Relaxed surfaces of Rh9In3Sn8K2Rb (P-6m2)

Miller indices refer to the conventional cell with roughly a = 5.6 Å, c = 20.4 Å. A slab's termination, or an adsorbate's site, needn't be the most stable one. Unless it was free, the lattice is the bulk crystal's, which may come from another functional.

A (0001) slab (3 In, 2 K, 1 Rb, 9 Rh and 8 Sn atoms), relaxed in r2SCAN+rVV10 with the first 12 atoms held:
23
Lattice="5.6217 0 0 -2.8109 4.8685 0 0 0 33.743" pbc="T T F"
Rh 2.811 0.002 13.937
Rh 1.407 2.433 13.937
Rh 4.214 2.433 13.937
In 0 0 14.05
Sn 0 3.246 16.047
Sn 2.811 1.623 16.055
In 0 0 18.167
Rh -1.403 2.435 18.167
Rh 1.403 2.435 18.167
Rh 0 4.866 18.167
Sn 2.811 1.623 20.28
Sn 0 3.246 20.287
Rb 0 3.246 7.917
K 0 0 10.521
Sn 2.811 1.623 11.797
Sn 0 3.246 11.812
In 0 0 22.345
Rh 2.811 0.002 22.396
Rh 1.407 2.434 22.396
Rh 4.215 2.434 22.396
Sn 2.811 1.623 24.534
Sn 0 3.246 24.528
K 0 0 26.122

A (10-10) slab (9 In, 6 K, 3 Rb, 27 Rh and 24 Sn atoms), relaxed in r2SCAN+rVV10 with the first 23 atoms held:
69
Lattice="5.6217 0 0 0 20.4348 0 0 0 28.8851" pbc="T T F"
Rh 0 0 12.823
In 2.811 0 12.821
In 2.811 4.118 12.821
Rh 0 4.231 12.819
K 2.811 7.626 12.821
K 2.811 12.809 12.821
Rh 0 16.204 12.819
In 2.811 16.317 12.821
Sn 0 2.12 14.444
Sn 0 6.353 14.444
Rb 0 10.217 14.444
Sn 0 14.081 14.444
Sn 0 18.315 14.444
Rh 1.403 0 15.254
Rh 4.218 0 15.254
Rh 1.407 4.231 15.256
Rh 4.214 4.231 15.256
Rh 1.407 16.204 15.256
Rh 4.214 16.204 15.256
Sn 2.811 2.112 16.067
Sn 2.811 6.375 16.067
Sn 2.811 14.06 16.067
Sn 2.811 18.322 16.067
K 0 7.041 7.269
K 0 13.394 7.269
Rh 2.811 0 7.944
Rh 2.811 4.159 7.943
Rh 2.811 16.276 7.943
In 0 0 8.081
In 0 3.844 8.096
In 0 16.591 8.096
Sn 2.811 6.3 9.409
Sn 2.811 14.135 9.409
Sn 2.811 2.079 9.455
Sn 2.811 18.355 9.455
Rb 2.811 10.217 9.619
Rh 1.431 0 10.421
Rh 4.19 0 10.421
Rh 1.433 4.188 10.412
Rh 4.189 4.188 10.412
Rh 1.433 16.247 10.412
Rh 4.189 16.247 10.412
Sn 0 6.351 11.073
Sn 0 14.084 11.073
Sn 0 2.102 11.212
Sn 0 18.333 11.212
In 0 0 17.593
In 0 4.171 17.598
In 0 16.264 17.598
Rh 2.811 0 17.706
Rh 2.811 4.241 17.697
K 0 7.835 17.67
K 0 12.6 17.67
Rh 2.811 16.194 17.697
Sn 2.811 2.136 19.373
Sn 2.811 6.469 19.39
Sn 2.811 13.966 19.39
Sn 2.811 18.299 19.373
Rh 1.341 0 19.975
Rh 4.28 0 19.975
Rh 1.351 4.296 19.962
Rh 4.27 4.296 19.962
Rh 1.351 16.139 19.962
Rh 4.27 16.139 19.962
Sn 0 2.157 20.675
Sn 0 18.278 20.675
Sn 0 6.375 20.872
Sn 0 14.06 20.872
Rb 2.811 10.217 21.055

A (10-11) slab (9 In, 6 K, 3 Rb, 27 Rh and 24 Sn atoms), relaxed in r2SCAN+rVV10 with the first 36 atoms held:
69
Lattice="5.6217 0 0 2.8109 21.0068 0 0 0 31.8776" pbc="T T F"
Sn 5.622 17.071 12.385
K 2.811 11.332 12.686
Sn 5.622 4.676 12.768
Rh 1.407 2.423 13.067
Rh 4.214 2.423 13.067
Sn 2.811 0.174 13.364
Rh 5.622 14.635 13.47
In 2.811 14.745 13.499
Rb 5.622 8.435 13.664
Sn 2.811 4.321 14.352
Rh 5.622 18.75 14.456
In 2.811 18.75 14.453
Sn 5.622 12.194 14.559
In 5.622 1.749 15.408
Rh 2.811 1.859 15.431
Sn 5.622 16.312 15.541
Rh 4.214 14.07 15.842
Rh 7.029 14.07 15.842
Sn 2.811 11.797 16.133
K 5.622 5.161 16.221
Sn 5.622 20.436 16.523
Rh 4.218 18.186 16.82
Rh 7.025 18.186 16.82
Sn 2.811 15.943 17.121
K 5.622 10.204 17.422
Sn 2.811 3.548 17.504
Rh 1.403 1.294 17.803
Rh 4.218 1.294 17.803
Sn 2.811 20.053 18.1
Rh 2.811 13.507 18.206
In 5.622 13.616 18.235
Rb 2.811 7.306 18.4
Sn 5.622 3.192 19.088
Rh 2.811 17.621 19.192
In 5.622 17.622 19.189
Sn 2.811 11.065 19.295
Rb 5.62 12.67 7.589
Rh 2.808 15.888 8.79
In 5.622 15.963 8.943
K 5.636 19.897 9.31
Sn 2.81 13.442 9.691
In 2.81 2.631 10.748
Rh 5.62 2.937 10.735
Sn 2.813 17.495 10.784
K 2.811 5.91 10.913
Rh 4.2 15.203 11.151
Rh 7.046 15.205 11.155
Sn 5.623 12.943 11.329
Sn 5.623 0.549 11.726
Rh 4.154 19.305 12.177
Rh 7.091 19.304 12.179
In 2.811 0.67 20.049
Rh 5.622 0.726 20.183
Sn 2.81 15.188 20.302
Rh 4.266 12.976 20.466
Rh 6.976 12.975 20.465
Sn 5.62 10.743 20.839
K 2.81 4.238 21.233
Sn 2.812 19.235 21.27
Rh 4.254 17.037 21.512
Rh 6.989 17.039 21.513
Sn 5.622 14.746 21.904
Rh 1.489 0.096 22.357
Rh 4.133 0.095 22.356
Sn 5.621 2.294 22.434
Sn 5.621 18.875 22.939
In 2.811 16.49 23.746
Sn 2.812 1.805 23.858
Rh 5.622 16.453 23.87

A (10-11) slab (15 In, 10 K, 5 Rb, 45 Rh and 40 Sn atoms), relaxed in r2SCAN+rVV10 with the first 36 atoms held:
115
Lattice="5.6217 0 0 2.8109 21.0068 0 0 0 41.3496" pbc="T T F"
Sn 2.811 15.943 17.121
K 5.622 10.204 17.422
Sn 2.811 3.548 17.504
Rh 1.403 1.294 17.803
Rh 4.218 1.294 17.803
Sn 2.811 20.053 18.1
Rh 2.811 13.507 18.206
In 5.622 13.616 18.235
Rb 2.811 7.306 18.4
Sn 5.622 3.192 19.088
Rh 2.811 17.621 19.192
In 5.622 17.622 19.189
Sn 2.811 11.065 19.295
In 2.811 0.62 20.144
Rh 5.622 0.731 20.167
Sn 2.811 15.183 20.277
Rh 4.218 12.942 20.578
Rh 7.025 12.942 20.578
Sn 5.622 10.668 20.869
K 2.811 4.033 20.957
Sn 2.811 19.308 21.259
Rh 4.214 17.058 21.556
Rh 7.029 17.058 21.556
Sn 5.622 14.815 21.857
Sn 5.622 2.419 22.24
K 2.811 9.075 22.158
Rh 1.407 0.166 22.539
Rh 4.214 0.166 22.539
Sn 5.622 18.924 22.836
Rh 5.622 12.379 22.942
In 2.811 12.488 22.971
Rb 5.622 6.178 23.136
Sn 2.811 2.064 23.824
In 2.811 16.493 23.925
Rh 5.622 16.493 23.928
Sn 5.622 9.937 24.031
Rb 5.623 12.759 7.522
Rh 2.811 15.945 8.787
In 5.622 16.007 8.957
K 5.622 19.924 9.353
Sn 2.812 13.493 9.642
Rh 5.622 2.82 10.648
K 2.814 5.877 10.591
In 2.811 2.581 10.772
Sn 2.811 17.53 10.79
Rh 4.187 15.231 11.158
Rh 7.057 15.232 11.158
Sn 5.623 12.992 11.291
Sn 5.622 0.516 11.749
Rh 4.142 19.298 12.232
Rh 7.102 19.298 12.233
Sn 5.622 17.088 12.379
Sn 5.623 4.664 12.482
K 2.813 11.332 12.47
Rh 1.375 2.416 13.097
Rh 4.247 2.416 13.097
Sn 2.811 0.198 13.358
Rh 5.622 14.635 13.462
In 2.811 14.738 13.546
Rb 5.642 8.261 13.721
Sn 2.811 4.399 14.166
Sn 5.622 12.182 14.51
Rh 5.622 18.762 14.459
In 2.811 18.727 14.575
In 5.622 1.709 15.436
Rh 2.811 1.922 15.418
Sn 5.622 16.303 15.539
Rh 4.22 14.057 15.843
Rh 7.024 14.058 15.843
K 5.621 5.025 16.097
Sn 2.811 11.793 16.097
Sn 5.622 20.465 16.513
Rh 4.237 18.187 16.833
Rh 7.007 18.187 16.833
In 2.811 20.551 24.863
Rh 5.622 20.622 24.904
Sn 5.622 14.037 25.009
Rh 4.195 11.788 25.305
Rh 7.048 11.788 25.305
Sn 2.811 9.497 25.68
K 5.622 3.061 25.86
Sn 5.622 18.186 25.987
Rh 4.219 15.922 26.272
Rh 7.024 15.922 26.272
Sn 2.811 13.68 26.587
Sn 2.811 1.309 27.004
K 5.622 7.78 27.066
Rh 4.199 20.065 27.251
Rh 7.044 20.064 27.251
Sn 2.811 17.8 27.512
In 5.622 11.389 27.597
Rh 2.811 11.24 27.709
Sn 5.622 0.913 28.619
Rh 2.811 15.388 28.645
In 5.622 15.408 28.593
Sn 2.811 8.804 29.056
In 5.622 19.498 29.523
Rh 2.811 19.425 29.601
Sn 2.811 12.994 29.765
Rh 4.304 10.822 29.938
Rh 6.939 10.822 29.938
K 2.811 2.612 30.441
Sn 5.621 8.581 30.531
Sn 2.811 17.02 30.734
Rh 4.267 14.85 30.965
Rh 6.977 14.85 30.965
Sn 5.622 12.565 31.434
Sn 5.621 0.221 31.666
Rh 4.265 18.952 31.819
Rh 6.978 18.952 31.819
Sn 5.621 16.737 32.366
Rb 2.811 10.441 33.04
Sn 5.622 20.878 32.976
In 2.811 14.388 33.215
Rh 5.622 14.313 33.334

A (10-12) slab (9 In, 6 K, 3 Rb, 27 Rh and 24 Sn atoms), relaxed in r2SCAN+rVV10 with the first 37 atoms held:
69
Lattice="5.6217 0 0 0 22.6361 0 0 0 31.6303" pbc="T T F"
Sn 0 9.92 12.345
K 0 2.696 12.498
Sn 0 18.958 13.057
Rh 1.403 21.219 13.236
Rh 4.218 21.219 13.236
Sn 2.811 0.849 13.416
Rh 0 16.352 13.615
In 2.811 16.353 13.613
Sn 2.811 9.202 13.801
Rh 1.407 11.487 13.992
Rh 4.214 11.487 13.992
Sn 0 13.741 14.166
K 0 7.375 14.728
Sn 0 0.17 14.89
Rb 2.811 4.337 15.078
In 2.811 20.07 15.384
Rh 0 20.174 15.431
Sn 2.811 13.05 15.634
Rh 1.403 15.307 15.809
Rh 4.218 15.307 15.809
Sn 0 17.569 15.99
Rh 2.811 10.441 16.186
In 0 10.542 16.237
Sn 2.811 7.825 16.74
K 2.811 0.601 16.893
Sn 2.811 16.864 17.452
Rh 1.407 19.125 17.631
Rh 4.214 19.125 17.631
Sn 0 21.391 17.811
In 0 14.259 18.008
Rh 2.811 14.258 18.01
Sn 0 7.108 18.196
Rh 1.403 9.392 18.387
Rh 4.218 9.392 18.387
Sn 2.811 11.647 18.561
K 2.811 5.281 19.123
Sn 2.811 20.712 19.285
Sn 2.811 12.097 8.03
Sn 0 11.291 9.301
Rh 1.448 13.522 9.739
Rh 4.174 13.522 9.739
Sn 2.811 15.747 9.976
K 2.811 9.438 10.273
Rb 0 6.607 10.588
In 0 22.09 11.091
Rh 2.811 22.255 11.078
Sn 0 15.214 11.2
Rh 1.468 17.393 11.516
Rh 4.153 17.393 11.516
Sn 2.811 19.697 11.531
Rh 0 12.556 11.784
In 2.811 12.594 11.921
Rb 0 2.306 19.011
In 0 18.059 19.723
Rh 2.811 18.043 19.817
Sn 0 10.836 20.196
Rh 1.365 13.174 20.161
Rh 4.257 13.174 20.161
Sn 2.811 15.378 20.39
Rh 0 8.277 20.534
In 2.811 8.493 20.539
K 0 21.492 21.517
Rh 1.357 17.028 21.849
Rh 4.265 17.028 21.849
Sn 0 14.749 21.875
In 2.811 12.224 22.269
Sn 2.811 19.263 22.27
Rh 0 12.218 22.402
Sn 0 18.532 23.495

A (10-12) slab (15 In, 10 K, 5 Rb, 45 Rh and 40 Sn atoms), relaxed in r2SCAN+rVV10 with the first 37 atoms held:
115
Lattice="5.6217 0 0 0 22.6361 0 0 0 40.4205" pbc="T T F"
Sn 2.811 7.825 16.74
K 2.811 0.601 16.893
Sn 2.811 16.864 17.452
Rh 1.407 19.125 17.631
Rh 4.214 19.125 17.631
Sn 0 21.391 17.811
In 0 14.259 18.008
Rh 2.811 14.258 18.01
Sn 0 7.108 18.196
Rh 1.403 9.392 18.387
Rh 4.218 9.392 18.387
Sn 2.811 11.647 18.561
K 2.811 5.281 19.123
Sn 2.811 20.712 19.285
Rb 0 2.243 19.473
In 0 17.976 19.779
Rh 2.811 18.079 19.826
Sn 0 10.956 20.03
Rh 1.408 13.213 20.205
Rh 4.214 13.213 20.205
Sn 2.811 15.475 20.385
Rh 0 8.347 20.581
In 2.811 8.448 20.632
Sn 0 5.731 21.135
K 0 21.143 21.288
Sn 0 14.77 21.847
Rh 1.403 17.031 22.027
Rh 4.218 17.031 22.027
Sn 2.811 19.297 22.206
Rh 0 12.164 22.405
In 2.811 12.165 22.403
Sn 2.811 5.014 22.591
Rh 1.407 7.298 22.782
Rh 4.214 7.298 22.782
Sn 0 9.553 22.956
K 0 3.187 23.518
Sn 0 18.618 23.68
Sn 2.811 12.143 7.989
Sn 0 11.325 9.267
Rh 1.453 13.529 9.738
Rh 4.169 13.529 9.738
Sn 2.811 15.756 9.99
K 2.811 9.464 10.213
Rb 0 6.671 10.523
Rh 2.811 22.138 11.012
In 0 21.805 11.052
Sn 0 15.207 11.201
Sn 2.811 19.636 11.545
K 0 2.403 11.592
Rh 1.474 17.366 11.564
Rh 4.148 17.366 11.564
Rh 0 12.571 11.784
In 2.811 12.593 11.927
Sn 0 9.952 12.286
Sn 0 18.975 13.075
Sn 2.811 0.872 13.23
Rh 1.439 21.186 13.284
Rh 4.183 21.186 13.284
Rh 0 16.355 13.616
In 2.811 16.312 13.71
Sn 2.811 9.203 13.772
Rh 1.394 11.474 13.991
Rh 4.228 11.474 13.991
Sn 0 13.736 14.171
K 0 7.366 14.687
Sn 0 0.232 14.783
Rb 2.811 4.306 14.79
In 2.811 20.047 15.428
Rh 0 20.204 15.439
Sn 2.811 13.046 15.634
Rh 1.39 15.305 15.817
Rh 4.232 15.305 15.817
Sn 0 17.583 15.998
Rh 2.811 10.438 16.179
In 0 10.529 16.247
Rb 2.811 0.565 23
In 2.811 15.894 24.157
Rh 0 16.002 24.237
Sn 2.811 8.844 24.414
Rh 1.405 11.112 24.587
Rh 4.217 11.112 24.587
Sn 0 13.383 24.773
Rh 2.811 6.195 24.971
In 0 6.371 24.987
Sn 2.811 3.573 25.708
K 2.811 18.982 25.771
Sn 2.811 12.678 26.197
Rb 0 21.823 26.153
Rh 1.419 14.947 26.413
Rh 4.203 14.947 26.413
In 0 10.094 26.742
Sn 0 17.205 26.663
Rh 2.811 10.07 26.783
Sn 0 2.882 27.173
Rh 1.359 5.268 27.167
Rh 4.263 5.268 27.167
Sn 2.811 7.475 27.313
Sn 2.811 16.437 28.156
In 0 13.886 28.513
Rh 2.811 13.798 28.577
Rh 1.362 9.01 28.929
Rh 4.259 9.01 28.929
K 2.811 1.325 29.023
Sn 0 6.714 28.997
Sn 2.811 11.193 29.17
Rh 0 4.192 29.407
In 2.811 4.573 29.38
K 0 17.575 30.266
Sn 0 10.595 30.644
Rh 1.367 12.859 30.642
Rh 4.254 12.859 30.642
Sn 2.811 15.125 31.006
In 2.811 8.08 31.051
Rh 0 8.08 31.2
Sn 0 14.453 32.191

A (20-23) slab (15 In, 10 K, 5 Rb, 45 Rh and 40 Sn atoms), relaxed in r2SCAN+rVV10 with the first 65 atoms held:
115
Lattice="5.6217 0 0 2.8109 43.401 0 0 0 30.8807" pbc="T T F"
Rh 2.811 0.708 12.274
Sn 5.622 20.14 12.327
Rh 4.218 22.407 12.277
Rh 7.025 22.407 12.277
Sn 5.622 11.076 12.535
K 5.622 31.305 12.871
In 2.811 17.605 13.144
Rh 5.622 17.604 13.147
Rh 4.218 39.305 13.143
Rh 7.025 39.305 13.143
Sn 5.622 41.574 13.094
Sn 2.811 37.043 13.198
K 5.622 3.904 13.418
Rb 2.811 28.318 13.527
Sn 5.622 24.154 13.762
Rh 1.407 12.801 14.014
Rh 4.214 12.801 14.014
Sn 5.622 15.062 13.959
Rh 2.811 34.503 14.011
Sn 2.811 10.509 14.056
In 5.622 34.608 14.051
Sn 2.811 2.16 14.518
In 2.811 21.482 14.53
Rh 5.622 21.589 14.566
Sn 2.811 41.021 14.619
Rh 4.214 43.289 14.569
Rh 7.029 43.289 14.569
Sn 2.811 31.957 14.827
K 5.622 8.785 15.163
Rh 1.403 16.786 15.436
Rh 4.218 16.786 15.436
Sn 5.622 19.055 15.386
Rh 2.811 38.485 15.439
In 5.622 38.486 15.437
Sn 2.811 14.523 15.49
K 2.811 24.785 15.711
Rb 2.811 5.799 15.819
Sn 5.622 1.634 16.054
Rh 2.811 11.983 16.303
In 5.622 12.089 16.343
Sn 5.622 31.391 16.348
Rh 4.218 33.682 16.306
Rh 7.025 33.682 16.306
Sn 2.811 35.943 16.252
Sn 5.622 23.041 16.811
In 5.622 42.363 16.822
Sn 2.811 18.501 16.912
Rh 1.407 20.769 16.862
Rh 4.214 20.769 16.862
Rh 2.811 42.471 16.858
Sn 2.811 9.437 17.119
K 2.811 29.667 17.455
Rh 2.811 15.965 17.731
In 5.622 15.966 17.729
Rh 4.214 37.667 17.728
Rh 7.029 37.667 17.728
Sn 2.811 39.936 17.678
Sn 5.622 35.404 17.782
K 2.811 2.266 18.003
Rb 5.622 26.68 18.111
Sn 2.811 22.515 18.346
Sn 2.811 13.424 18.544
Rh 1.403 11.163 18.599
Rh 4.218 11.163 18.599
Rh 5.622 32.864 18.595
K 2.811 33.973 7.777
Sn 2.811 12.805 8.004
Rb 5.622 30.348 9.008
Sn 5.622 12.128 9.355
Rh 5.622 36.319 9.498
Rh 1.45 14.382 9.582
Rh 4.172 14.382 9.582
Sn 2.811 16.623 9.586
In 2.811 36.54 9.774
In 5.622 22.818 9.99
Rh 2.811 23.124 9.961
Sn 5.622 33.785 10.043
K 2.811 10.389 10.52
K 5.622 26.08 10.471
Sn 2.811 20.68 10.762
Sn 5.622 16.209 10.861
Rh 1.462 18.408 10.954
Rh 4.16 18.408 10.954
Rb 5.622 7.596 11.131
Sn 2.811 33.075 11.624
Rh 5.622 13.635 11.717
Sn 5.622 37.654 11.675
In 2.811 13.692 11.839
Rh 4.241 35.328 11.764
Rh 7.002 35.328 11.764
Sn 2.811 24.674 12.078
In 5.622 0.536 12.331
Sn 5.622 8.952 18.624
In 2.811 33.055 18.551
In 5.622 19.887 19.017
Rh 4.267 41.64 19.035
Rh 6.976 41.64 19.035
Rh 2.811 19.943 19.168
Sn 5.622 0.469 19.255
Sn 5.622 39.36 19.251
In 2.811 36.85 19.911
Rh 1.37 15.127 19.971
Rh 4.251 15.127 19.971
Sn 2.811 17.342 19.976
Rh 5.622 36.865 19.974
Sn 5.622 12.82 20.098
K 5.622 23.244 20.537
Sn 5.622 43.255 20.584
Rh 1.319 19.08 21.255
Rh 4.302 19.08 21.255
Sn 5.622 16.802 21.575
Sn 2.811 21.248 21.589
In 2.811 14.337 22.129
Rh 5.622 14.296 22.253
Sn 5.622 20.608 22.95
